Relaxed surfaces of TcCd6Zr7B14O42 (R-3)

Miller indices refer to the conventional cell with roughly a = 12.9 Å, c = 15.8 Å. A slab's termination, or an adsorbate's site, needn't be the most stable one. Unless it was free, the lattice is the bulk crystal's, which may come from another functional.

A (12-32) slab (28 B, 12 Cd, 84 O, 2 Tc and 14 Zr atoms, net moment 10 μB), relaxed in r2SCAN with the first 56 atoms held:
140
Lattice="12.9352 0 0 -0.0732 15.9167 0 0 0 22.4475" pbc="T T F"
O 5.363 0.177 8.913
O 7.559 2.243 8.949
O 10.89 2.458 8.909
O 0.143 4.526 8.938
O 3.483 4.723 8.909
O 5.673 6.798 8.95
O 9.018 6.992 8.894
O 11.182 9.05 8.947
O 1.649 9.263 8.923
O 3.81 11.348 8.947
O 7.142 11.544 8.914
O 9.334 13.615 8.944
O 12.685 13.815 8.913
O 1.94 15.902 8.95
O 0.739 1.793 9.841
O 6.267 4.048 9.81
O 11.808 6.335 9.833
O 4.42 8.624 9.835
O 9.946 10.881 9.837
O 2.544 13.16 9.841
O 8.079 15.429 9.847
B 1.22 0.508 9.947
B 6.755 2.768 9.932
B 12.293 5.051 9.938
B 4.877 7.332 9.938
B 10.41 9.59 9.949
B 3.023 11.873 9.947
B 8.552 14.14 9.948
B 10.558 1.687 10
B 3.152 3.953 10.001
B 8.7 6.237 9.998
B 1.298 8.495 10.01
B 6.817 10.776 10.009
B 12.355 13.059 10.015
B 4.955 15.319 10.001
O 11.031 0.398 10.101
O 3.631 2.667 10.106
O 9.164 4.946 10.11
O 1.754 7.202 10.113
O 7.302 9.492 10.115
O 12.843 11.778 10.137
O 5.435 14.033 10.106
O 6.425 2.011 11.034
O 9.776 2.212 11.004
O 11.968 4.282 11.034
O 2.365 4.478 11
O 4.526 6.563 11.024
O 7.928 6.777 11
O 0.502 9.029 10.997
O 2.692 11.103 11.039
O 6.032 11.301 11.009
O 8.22 13.369 11.038
O 11.551 13.584 10.998
O 0.812 15.65 11.034
O 4.162 15.841 10.997
O 10.092 8.834 11.053
O 6.746 1.571 6.527
O 12.286 3.845 6.514
O 4.869 6.123 6.515
O 10.34 8.372 6.517
O 3.04 10.689 6.517
O 8.545 12.944 6.52
O 1.139 15.214 6.529
B 0.703 0.507 6.848
B 6.236 2.78 6.843
B 11.774 5.051 6.836
B 4.362 7.331 6.838
B 9.835 9.582 6.831
B 8.039 14.151 6.846
B 2.529 11.887 6.861
O 1.429 1.697 6.993
O 6.96 3.971 6.992
O 12.494 6.246 6.979
O 5.09 8.518 6.986
O 10.571 10.765 6.974
O 3.235 13.087 7.002
O 8.764 15.343 6.993
O 12.307 0.676 7.233
O 4.902 2.95 7.22
O 10.443 5.214 7.225
O 3.032 7.502 7.226
O 8.512 9.769 7.224
O 6.707 14.321 7.232
O 1.197 12.031 7.275
Zr 7.246 0.339 8.02
Zr 12.771 2.617 8.015
Zr 5.36 4.89 8.008
Zr 10.898 7.157 8.002
Zr 3.509 9.441 8.015
Zr 9.018 11.704 8.017
Zr 1.639 13.993 8.031
Cd 3.479 1.538 8.122
Cd 9.009 3.813 8.126
Cd 1.604 6.088 8.121
Cd 7.129 8.347 8.139
Tc 12.652 10.643 8.1
Cd 5.282 12.903 8.129
Cd 10.804 15.175 8.131
Cd 8.306 0.652 11.817
Cd 0.893 2.924 11.818
Tc 6.458 5.183 11.847
Cd 11.981 7.48 11.808
Cd 4.57 9.738 11.826
Cd 10.101 12.014 11.821
Cd 2.696 14.289 11.825
Zr 4.536 1.833 11.916
Zr 10.092 4.122 11.931
Zr 2.665 6.385 11.932
Zr 8.212 8.669 11.945
Zr 0.814 10.937 11.94
Zr 6.339 13.209 11.932
Zr 11.864 15.487 11.928
O 12.403 1.506 12.715
O 4.977 3.796 12.672
O 10.597 6.057 12.723
O 3.143 8.324 12.721
O 8.667 10.612 12.722
O 1.273 12.876 12.727
O 6.803 15.151 12.714
O 2.94 2.739 12.945
O 10.346 0.484 12.954
O 8.538 5.062 12.974
O 1.084 7.308 12.961
O 6.615 9.581 12.969
O 12.15 11.855 12.956
O 4.746 14.129 12.954
B 11.071 1.676 13.102
B 3.646 3.939 13.086
B 9.274 6.244 13.117
B 1.813 8.495 13.11
B 7.336 10.775 13.111
B 12.873 13.046 13.104
B 5.472 15.32 13.099
O 5.036 0.612 13.418
O 10.566 2.883 13.427
O 3.135 5.138 13.43
O 8.769 7.455 13.431
O 1.306 9.704 13.432
O 6.823 11.982 13.433
O 12.364 14.255 13.42

A (12-32) slab with CO added as an adsorbate (28 B, 1 C, 12 Cd, 85 O, 2 Tc and 14 Zr atoms, net moment 6 μB), relaxed in r2SCAN with the first 42 atoms held:
142
Lattice="12.9352 0 0 -0.0732 15.9167 0 0 0 22.4475" pbc="T T F"
O 6.746 1.571 6.527
O 12.286 3.845 6.514
O 4.869 6.123 6.515
O 10.34 8.372 6.517
O 3.04 10.689 6.517
O 8.545 12.944 6.52
O 1.139 15.214 6.529
B 0.703 0.507 6.848
B 6.236 2.78 6.843
B 11.774 5.051 6.837
B 4.362 7.331 6.838
B 9.835 9.582 6.831
B 8.039 14.151 6.846
B 2.529 11.887 6.862
O 1.429 1.697 6.994
O 6.96 3.971 6.992
O 12.494 6.246 6.979
O 5.09 8.518 6.986
O 10.571 10.765 6.974
O 3.235 13.087 7.002
O 8.764 15.343 6.993
O 12.307 0.676 7.233
O 4.902 2.95 7.221
O 10.443 5.214 7.225
O 3.032 7.502 7.226
O 8.512 9.769 7.224
O 6.707 14.321 7.232
O 1.197 12.031 7.275
Zr 7.246 0.339 8.02
Zr 12.771 2.617 8.015
Zr 5.36 4.89 8.008
Zr 10.898 7.157 8.003
Zr 3.509 9.441 8.015
Zr 9.018 11.704 8.017
Zr 1.639 13.993 8.031
Cd 3.479 1.538 8.123
Cd 9.009 3.813 8.126
Cd 1.604 6.088 8.121
Cd 7.129 8.347 8.139
Tc 12.652 10.643 8.1
Cd 5.282 12.903 8.129
Cd 10.804 15.175 8.131
O 5.269 0.178 8.735
O 10.798 2.44 8.731
O 3.381 4.729 8.736
O 8.914 7.009 8.796
O 1.551 9.285 8.757
O 7.052 11.539 8.761
O 12.599 13.827 8.752
O 7.571 2.208 9.04
O 0.176 4.449 9.036
O 5.727 6.744 8.986
O 11.217 8.98 9.039
O 3.854 11.268 9.059
O 9.38 13.533 9.051
O 1.987 15.818 9.061
O 0.791 1.798 9.811
O 6.343 4.14 9.84
O 11.83 6.327 9.802
O 4.416 8.575 9.816
O 9.958 10.866 9.808
O 2.586 13.164 9.818
O 8.122 15.436 9.805
B 10.492 1.744 9.887
B 3.071 4.033 9.892
B 8.572 6.272 9.911
B 4.915 7.302 9.934
B 1.199 8.586 9.898
B 6.728 10.85 9.92
B 12.278 13.14 9.912
B 4.885 15.417 9.903
B 1.274 0.524 10.002
B 6.819 2.86 9.999
B 12.315 5.051 9.981
B 10.414 9.578 9.986
B 3.064 11.886 10.001
B 8.596 14.156 9.994
O 10.989 0.477 10.083
O 3.569 2.765 10.077
O 9.098 5.019 10.081
O 1.652 7.298 10.074
O 7.185 9.565 10.109
O 12.763 11.865 10.099
O 5.358 14.138 10.096
O 4.181 0.14 10.837
O 9.687 2.353 10.815
O 2.26 4.637 10.825
O 7.718 6.849 10.849
O 0.397 9.208 10.823
O 11.479 13.756 10.841
O 5.943 11.484 10.852
O 4.593 6.526 11.043
O 11.998 4.343 11.13
O 10.08 8.867 11.126
O 6.525 2.138 11.155
O 2.746 11.193 11.16
O 8.279 13.468 11.156
O 0.893 15.755 11.169
Cd 8.282 0.731 11.771
Zr 4.563 1.98 11.841
Cd 0.898 2.99 11.785
Zr 10.015 4.178 11.843
Zr 2.6 6.48 11.843
Cd 11.901 7.527 11.762
Cd 4.531 9.814 11.776
Cd 10.061 12.074 11.772
Cd 2.678 14.378 11.782
Tc 6.342 5.543 11.914
Zr 8.098 8.724 11.904
Zr 0.761 11.032 11.878
Zr 6.297 13.32 11.883
Zr 11.839 15.583 11.881
O 4.979 4.021 12.532
O 3.032 8.406 12.615
O 12.328 1.612 12.679
O 10.463 6.07 12.69
O 8.572 10.665 12.661
O 1.182 12.968 12.671
O 6.73 15.255 12.668
O 8.346 5.131 12.759
O 0.973 7.38 12.842
O 10.281 0.56 12.863
O 2.979 2.895 12.865
O 6.504 9.678 12.888
O 12.06 11.936 12.865
O 4.667 14.246 12.871
B 10.988 1.757 13.037
B 3.656 4.11 12.991
B 9.13 6.277 13.013
B 1.702 8.565 13.009
B 7.247 10.857 13.039
B 12.782 13.125 13.036
B 5.397 15.434 13.029
O 4.952 0.722 13.342
O 3.073 5.27 13.343
O 10.424 2.939 13.354
C 6.016 6.485 13.442
O 8.668 7.495 13.353
O 1.179 9.758 13.352
O 6.734 12.062 13.364
O 12.248 14.319 13.365
O 5.724 7.014 14.431

A (12-32) slab with H2O added as an adsorbate (28 B, 12 Cd, 2 H, 85 O, 2 Tc and 14 Zr atoms, net moment 6 μB), relaxed in r2SCAN with the first 42 atoms held:
143
Lattice="12.9352 0 0 -0.0732 15.9167 0 0 0 22.4475" pbc="T T F"
O 6.746 1.571 6.527
O 12.286 3.845 6.514
O 4.869 6.123 6.515
O 10.34 8.372 6.517
O 3.04 10.689 6.517
O 8.545 12.944 6.52
O 1.139 15.214 6.529
B 0.703 0.507 6.848
B 6.236 2.78 6.843
B 11.774 5.051 6.837
B 4.362 7.331 6.838
B 9.835 9.582 6.831
B 8.039 14.151 6.846
B 2.529 11.887 6.862
O 1.429 1.697 6.994
O 6.96 3.971 6.992
O 12.494 6.246 6.979
O 5.09 8.518 6.986
O 10.571 10.765 6.974
O 3.235 13.087 7.002
O 8.764 15.343 6.993
O 12.307 0.676 7.233
O 4.902 2.95 7.221
O 10.443 5.214 7.225
O 3.032 7.502 7.226
O 8.512 9.769 7.224
O 6.707 14.321 7.232
O 1.197 12.031 7.275
Zr 7.246 0.339 8.02
Zr 12.771 2.617 8.015
Zr 5.36 4.89 8.008
Zr 10.898 7.157 8.003
Zr 3.509 9.441 8.015
Zr 9.018 11.704 8.017
Zr 1.639 13.993 8.031
Cd 3.479 1.538 8.123
Cd 9.009 3.813 8.126
Cd 1.604 6.088 8.121
Cd 7.129 8.347 8.139
Tc 12.652 10.643 8.1
Cd 5.282 12.903 8.129
Cd 10.804 15.175 8.131
O 5.267 0.17 8.738
O 10.796 2.44 8.734
O 3.38 4.725 8.735
O 8.918 6.995 8.745
O 1.552 9.279 8.758
O 7.048 11.541 8.76
O 12.596 13.826 8.752
O 7.549 2.211 9.048
O 5.71 6.747 8.984
O 11.22 8.985 9.041
O 0.164 4.444 9.052
O 3.85 11.268 9.06
O 9.373 13.533 9.053
O 1.98 15.817 9.063
O 0.784 1.795 9.811
O 11.84 6.341 9.801
O 4.423 8.588 9.817
O 9.951 10.862 9.81
O 2.581 13.161 9.819
O 8.116 15.436 9.807
B 10.482 1.75 9.892
B 3.074 4.032 9.893
O 6.363 4.163 9.855
B 8.605 6.271 9.881
B 4.907 7.306 9.941
B 1.204 8.582 9.902
B 6.719 10.853 9.916
B 12.273 13.139 9.912
B 4.881 15.408 9.904
B 1.263 0.521 10.003
B 6.807 2.863 10.013
B 12.31 5.061 9.994
B 10.414 9.576 9.986
B 3.06 11.883 10.003
B 8.59 14.156 9.996
O 10.974 0.479 10.087
O 3.575 2.764 10.078
O 9.147 5.023 10.054
O 1.662 7.297 10.084
O 7.179 9.566 10.102
O 12.759 11.865 10.101
O 5.361 14.13 10.098
O 4.17 0.122 10.838
O 9.677 2.362 10.818
O 2.268 4.636 10.83
O 7.777 6.85 10.817
O 0.4 9.207 10.824
O 11.471 13.754 10.839
O 5.935 11.477 10.851
O 4.57 6.537 11.046
O 10.076 8.859 11.125
O 6.49 2.138 11.156
O 11.992 4.378 11.158
O 2.742 11.19 11.162
O 8.272 13.467 11.158
O 0.875 15.75 11.166
Cd 8.261 0.738 11.768
Cd 0.863 2.997 11.777
Tc 6.309 5.426 11.789
Cd 11.901 7.52 11.759
Cd 4.52 9.796 11.775
Cd 10.052 12.069 11.77
Cd 2.667 14.374 11.779
Zr 4.528 1.966 11.86
Zr 9.986 4.197 11.851
Zr 2.608 6.469 11.852
Zr 8.086 8.7 11.852
Zr 0.756 11.03 11.877
Zr 6.291 13.31 11.886
Zr 11.821 15.583 11.881
O 4.927 3.955 12.587
O 3.025 8.397 12.648
O 8.567 10.64 12.642
O 12.308 1.607 12.678
O 10.381 6.135 12.673
O 1.171 12.967 12.673
O 6.715 15.249 12.67
O 8.316 5.087 12.785
O 0.962 7.374 12.845
O 10.258 0.564 12.863
O 2.901 2.863 12.864
O 6.503 9.647 12.88
O 12.05 11.931 12.863
O 4.659 14.225 12.875
B 10.969 1.76 13.034
B 3.6 4.066 13.004
B 9.043 6.264 13.011
B 1.689 8.558 13.016
B 7.245 10.83 13.025
B 12.77 13.122 13.034
B 5.381 15.418 13.033
O 4.927 0.7 13.356
O 10.416 2.946 13.355
O 3.049 5.243 13.371
O 8.484 7.442 13.398
O 1.164 9.754 13.355
O 6.732 12.034 13.357
O 12.232 14.314 13.365
O 5.928 6.536 13.6
H 6.775 6.871 13.956
H 5.498 5.988 14.269

A (12-32) slab with H2O added as an adsorbate (28 B, 12 Cd, 2 H, 85 O, 2 Tc and 14 Zr atoms, net moment 8 μB), relaxed in r2SCAN with the first 42 atoms held:
143
Lattice="12.9352 0 0 -0.0732 15.9167 0 0 0 22.4475" pbc="T T F"
O 6.746 1.571 6.527
O 12.286 3.845 6.514
O 4.869 6.123 6.515
O 10.34 8.372 6.517
O 3.04 10.689 6.517
O 8.545 12.944 6.52
O 1.139 15.214 6.529
B 0.703 0.507 6.848
B 6.236 2.78 6.843
B 11.774 5.051 6.837
B 4.362 7.331 6.838
B 9.835 9.582 6.831
B 8.039 14.151 6.846
B 2.529 11.887 6.862
O 1.429 1.697 6.994
O 6.96 3.971 6.992
O 12.494 6.246 6.979
O 5.09 8.518 6.986
O 10.571 10.765 6.974
O 3.235 13.087 7.002
O 8.764 15.343 6.993
O 12.307 0.676 7.233
O 4.902 2.95 7.221
O 10.443 5.214 7.225
O 3.032 7.502 7.226
O 8.512 9.769 7.224
O 6.707 14.321 7.232
O 1.197 12.031 7.275
Zr 7.246 0.339 8.02
Zr 12.771 2.617 8.015
Zr 5.36 4.89 8.008
Zr 10.898 7.157 8.003
Zr 3.509 9.441 8.015
Zr 9.018 11.704 8.017
Zr 1.639 13.993 8.031
Cd 3.479 1.538 8.123
Cd 9.009 3.813 8.126
Cd 1.604 6.088 8.121
Cd 7.129 8.347 8.139
Tc 12.652 10.643 8.1
Cd 5.282 12.903 8.129
Cd 10.804 15.175 8.131
O 5.271 0.188 8.742
O 10.803 2.436 8.739
O 3.375 4.735 8.747
O 8.911 6.976 8.757
O 1.553 9.283 8.755
O 7.05 11.544 8.763
O 12.6 13.829 8.759
O 7.619 2.177 9.039
O 5.721 6.741 9.013
O 11.215 8.991 9.033
O 0.149 4.456 9.056
O 3.861 11.271 9.06
O 9.389 13.53 9.052
O 1.985 15.82 9.063
O 6.309 4.074 9.739
O 0.792 1.803 9.814
O 11.819 6.352 9.83
O 4.403 8.573 9.827
O 9.95 10.869 9.804
O 2.593 13.17 9.814
O 8.124 15.426 9.806
B 10.498 1.745 9.896
B 3.068 4.045 9.906
B 8.599 6.261 9.89
B 1.212 8.586 9.904
B 6.714 10.861 9.92
B 12.28 13.144 9.919
B 4.887 15.433 9.914
B 1.274 0.529 10.005
B 6.819 2.829 9.962
B 12.294 5.072 10.002
B 4.926 7.313 9.968
B 10.375 9.563 9.966
B 3.073 11.895 9.998
B 8.604 14.151 9.994
O 10.991 0.473 10.091
O 3.556 2.773 10.095
O 9.104 5.005 10.087
O 1.671 7.302 10.081
O 7.141 9.566 10.11
O 12.769 11.869 10.106
O 5.358 14.15 10.104
O 4.187 0.158 10.849
O 9.703 2.356 10.831
O 2.267 4.659 10.845
O 7.766 6.852 10.83
O 0.427 9.218 10.836
O 5.943 11.506 10.857
O 11.481 13.752 10.851
O 6.528 2.135 11.134
O 4.644 6.559 11.111
O 9.979 8.825 11.057
O 11.974 4.36 11.154
O 2.754 11.205 11.159
O 8.291 13.463 11.158
O 0.893 15.759 11.172
Cd 8.288 0.739 11.758
Cd 0.902 3.011 11.782
Cd 4.548 9.834 11.765
Cd 10.057 12.061 11.757
Cd 2.691 14.397 11.776
Zr 4.576 2.018 11.854
Zr 10.002 4.185 11.868
Tc 6.416 5.572 11.899
Zr 2.619 6.503 11.856
Cd 11.846 7.574 11.855
Zr 8.035 8.694 11.898
Zr 0.777 11.037 11.856
Zr 6.307 13.336 11.888
Zr 11.841 15.586 11.886
O 5.023 4.045 12.596
O 3.058 8.447 12.629
O 12.332 1.621 12.679
O 10.396 6.059 12.727
O 8.599 10.624 12.706
O 1.185 12.975 12.655
O 6.739 15.27 12.667
O 8.272 5.133 12.815
O 10.288 0.563 12.872
O 2.997 2.937 12.881
O 1.022 7.393 12.869
O 6.491 9.706 12.917
O 12.074 11.921 12.879
O 4.677 14.261 12.88
B 10.993 1.762 13.042
B 3.694 4.142 13.021
B 1.733 8.583 13.027
B 12.789 13.122 13.034
B 5.405 15.452 13.028
B 9.073 6.279 13.055
B 7.271 10.86 13.062
O 4.962 0.741 13.343
O 10.426 2.942 13.369
O 3.116 5.31 13.365
O 8.592 7.49 13.392
O 1.187 9.773 13.389
O 6.788 12.083 13.363
O 12.248 14.311 13.369
O 11.525 8.884 13.738
H 10.751 9.428 13.914
H 12.325 9.39 13.967

A (12-32) slab with H2O added as an adsorbate (28 B, 12 Cd, 2 H, 85 O, 2 Tc and 14 Zr atoms, net moment 8 μB), relaxed in r2SCAN with the first 42 atoms held:
143
Lattice="12.9352 0 0 -0.0732 15.9167 0 0 0 22.4475" pbc="T T F"
O 6.746 1.571 6.527
O 12.286 3.845 6.514
O 4.869 6.123 6.515
O 10.34 8.372 6.517
O 3.04 10.689 6.517
O 8.545 12.944 6.52
O 1.139 15.214 6.529
B 0.703 0.507 6.848
B 6.236 2.78 6.843
B 11.774 5.051 6.837
B 4.362 7.331 6.838
B 9.835 9.582 6.831
B 8.039 14.151 6.846
B 2.529 11.887 6.862
O 1.429 1.697 6.994
O 6.96 3.971 6.992
O 12.494 6.246 6.979
O 5.09 8.518 6.986
O 10.571 10.765 6.974
O 3.235 13.087 7.002
O 8.764 15.343 6.993
O 12.307 0.676 7.233
O 4.902 2.95 7.221
O 10.443 5.214 7.225
O 3.032 7.502 7.226
O 8.512 9.769 7.224
O 6.707 14.321 7.232
O 1.197 12.031 7.275
Zr 7.246 0.339 8.02
Zr 12.771 2.617 8.015
Zr 5.36 4.89 8.008
Zr 10.898 7.157 8.003
Zr 3.509 9.441 8.015
Zr 9.018 11.704 8.017
Zr 1.639 13.993 8.031
Cd 3.479 1.538 8.123
Cd 9.009 3.813 8.126
Cd 1.604 6.088 8.121
Cd 7.129 8.347 8.139
Tc 12.652 10.643 8.1
Cd 5.282 12.903 8.129
Cd 10.804 15.175 8.131
O 5.271 0.196 8.745
O 10.806 2.446 8.745
O 3.375 4.734 8.746
O 8.914 6.974 8.763
O 1.549 9.284 8.752
O 7.045 11.531 8.754
O 12.601 13.829 8.756
O 7.628 2.179 9.037
O 5.719 6.738 9.02
O 9.397 13.542 9.038
O 0.163 4.446 9.053
O 11.18 8.982 9.056
O 3.847 11.267 9.057
O 1.998 15.822 9.061
O 6.315 4.075 9.739
O 0.805 1.808 9.808
O 11.823 6.332 9.809
O 4.393 8.566 9.83
O 9.933 10.879 9.836
O 2.582 13.165 9.816
O 8.13 15.435 9.798
B 10.503 1.755 9.902
B 3.073 4.042 9.904
B 8.604 6.26 9.898
B 1.2 8.589 9.898
B 6.713 10.845 9.912
B 12.282 13.144 9.92
B 4.877 15.441 9.912
B 1.29 0.536 9.999
B 6.83 2.832 9.96
B 12.303 5.056 9.994
B 4.92 7.308 9.974
B 10.377 9.586 10.007
B 3.06 11.888 10
B 8.58 14.143 9.967
O 11 0.485 10.096
O 3.571 2.776 10.097
O 9.112 5.003 10.093
O 1.657 7.303 10.078
O 7.155 9.556 10.108
O 12.762 11.867 10.1
O 5.325 14.151 10.097
O 9.708 2.36 10.842
O 2.265 4.65 10.842
O 7.777 6.853 10.84
O 0.397 9.215 10.819
O 5.922 11.481 10.838
O 4.189 0.172 10.853
O 11.509 13.771 10.861
O 6.545 2.138 11.134
O 4.636 6.555 11.118
O 10.039 8.863 11.141
O 8.206 13.428 11.085
O 11.985 4.359 11.153
O 2.745 11.197 11.16
O 0.909 15.772 11.17
Cd 8.293 0.733 11.743
Cd 0.918 3.005 11.784
Cd 11.869 7.554 11.752
Cd 4.501 9.814 11.774
Cd 2.71 14.402 11.769
Zr 4.595 2.022 11.858
Zr 10.013 4.19 11.872
Tc 6.426 5.574 11.901
Zr 2.603 6.495 11.856
Zr 8.031 8.709 11.921
Zr 0.758 11.043 11.873
Cd 10.002 12.099 11.887
Zr 6.273 13.305 11.86
Zr 11.865 15.59 11.862
O 5.028 4.053 12.6
O 3.007 8.411 12.646
O 1.214 13.001 12.649
O 12.34 1.626 12.669
O 10.414 6.095 12.709
O 8.503 10.625 12.679
O 6.795 15.226 12.704
O 8.3 5.136 12.817
O 0.948 7.376 12.836
O 10.307 0.55 12.885
O 3.011 2.93 12.886
O 6.425 9.668 12.914
O 12.11 11.956 12.889
O 4.694 14.284 12.876
B 11.004 1.759 13.042
B 3.698 4.141 13.023
B 1.669 8.565 13.014
B 12.827 13.144 13.042
B 5.457 15.448 13.038
B 9.087 6.294 13.05
B 7.184 10.84 13.054
O 5.042 0.753 13.335
O 10.434 2.937 13.369
O 3.106 5.305 13.363
O 8.588 7.489 13.402
O 1.141 9.757 13.353
O 6.685 12.057 13.362
O 12.282 14.337 13.4
O 9.698 13.42 13.782
H 8.958 14.019 13.926
H 10.52 13.904 13.979

A (12-32) slab (28 B, 12 Cd, 84 O, 2 Tc and 14 Zr atoms, net moment 10 μB), relaxed in r2SCAN with the first 42 atoms held:
140
Lattice="12.9352 0 0 -0.0732 15.9167 0 0 0 22.4475" pbc="T T F"
O 6.746 1.571 6.527
O 12.286 3.845 6.514
O 4.869 6.123 6.515
O 10.34 8.372 6.517
O 3.04 10.689 6.517
O 8.545 12.944 6.52
O 1.139 15.214 6.529
B 0.703 0.507 6.848
B 6.236 2.78 6.843
B 11.774 5.051 6.837
B 4.362 7.331 6.838
B 9.835 9.582 6.831
B 8.039 14.151 6.846
B 2.529 11.887 6.862
O 1.429 1.697 6.994
O 6.96 3.971 6.992
O 12.494 6.246 6.979
O 5.09 8.518 6.986
O 10.571 10.765 6.974
O 3.235 13.087 7.002
O 8.764 15.343 6.993
O 12.307 0.676 7.233
O 4.902 2.95 7.221
O 10.443 5.214 7.225
O 3.032 7.502 7.226
O 8.512 9.769 7.224
O 6.707 14.321 7.232
O 1.197 12.031 7.275
Zr 7.246 0.339 8.02
Zr 12.771 2.617 8.015
Zr 5.36 4.89 8.008
Zr 10.898 7.157 8.003
Zr 3.509 9.441 8.015
Zr 9.018 11.704 8.017
Zr 1.639 13.993 8.031
Cd 3.479 1.538 8.123
Cd 9.009 3.813 8.126
Cd 1.604 6.088 8.121
Cd 7.129 8.347 8.139
Tc 12.652 10.643 8.1
Cd 5.282 12.903 8.129
Cd 10.804 15.175 8.131
O 5.266 0.177 8.743
O 10.795 2.454 8.742
O 3.383 4.72 8.731
O 8.925 6.985 8.75
O 12.594 13.826 8.747
O 1.557 9.275 8.759
O 7.048 11.547 8.752
O 0.177 4.45 9.043
O 11.233 8.99 9.035
O 7.581 2.171 9.061
O 5.71 6.714 9.055
O 3.845 11.273 9.057
O 9.368 13.538 9.052
O 1.973 15.819 9.059
O 0.768 1.791 9.807
O 6.287 4.056 9.801
O 11.832 6.336 9.798
O 4.451 8.615 9.805
O 9.986 10.892 9.796
O 2.581 13.167 9.817
O 8.108 15.435 9.81
B 10.479 1.766 9.903
B 3.066 4.033 9.893
B 8.611 6.308 9.915
B 1.218 8.586 9.908
B 6.738 10.856 9.912
B 12.278 13.142 9.909
B 4.875 15.403 9.9
B 1.252 0.518 9.998
B 6.781 2.787 9.992
B 12.322 5.065 9.984
B 4.912 7.332 9.991
B 10.455 9.611 9.985
B 3.062 11.89 10.002
B 8.585 14.157 9.996
O 10.956 0.488 10.09
O 3.547 2.756 10.083
O 9.076 5.025 10.106
O 1.67 7.3 10.096
O 7.23 9.585 10.1
O 12.773 11.873 10.103
O 5.36 14.129 10.092
O 4.148 0.106 10.829
O 9.692 2.39 10.838
O 2.276 4.652 10.827
O 0.418 9.217 10.83
O 5.944 11.477 10.844
O 11.472 13.758 10.833
O 7.833 6.937 10.856
O 12.015 4.372 11.147
O 4.576 6.636 11.141
O 6.465 2.105 11.161
O 10.15 8.934 11.152
O 2.75 11.205 11.168
O 8.271 13.471 11.161
O 0.865 15.746 11.161
Cd 8.262 0.727 11.771
Cd 0.848 2.992 11.77
Tc 6.418 5.236 11.847
Cd 11.948 7.56 11.759
Cd 4.534 9.813 11.779
Cd 10.064 12.093 11.773
Cd 2.657 14.367 11.783
Zr 4.474 1.932 11.867
Zr 10.042 4.219 11.881
Zr 2.61 6.478 11.877
Zr 8.17 8.764 11.888
Zr 0.766 11.042 11.885
Zr 6.288 13.308 11.882
Zr 11.812 15.584 11.88
O 12.301 1.599 12.679
O 4.863 3.881 12.659
O 10.502 6.154 12.676
O 3.049 8.414 12.675
O 8.576 10.706 12.674
O 1.172 12.976 12.69
O 6.703 15.247 12.677
O 10.247 0.566 12.868
O 2.825 2.816 12.859
O 8.445 5.149 12.899
O 0.988 7.398 12.87
O 6.529 9.659 12.876
O 12.054 11.937 12.867
O 4.649 14.213 12.867
B 10.966 1.756 13.04
B 3.524 4.014 13.032
B 1.717 8.581 13.04
B 7.241 10.854 13.04
B 12.769 13.128 13.043
B 5.368 15.403 13.036
B 9.179 6.331 13.057
O 4.898 0.68 13.357
O 10.429 2.949 13.368
O 2.978 5.199 13.369
O 8.649 7.528 13.378
O 1.185 9.778 13.365
O 6.696 12.044 13.368
O 12.224 14.32 13.364
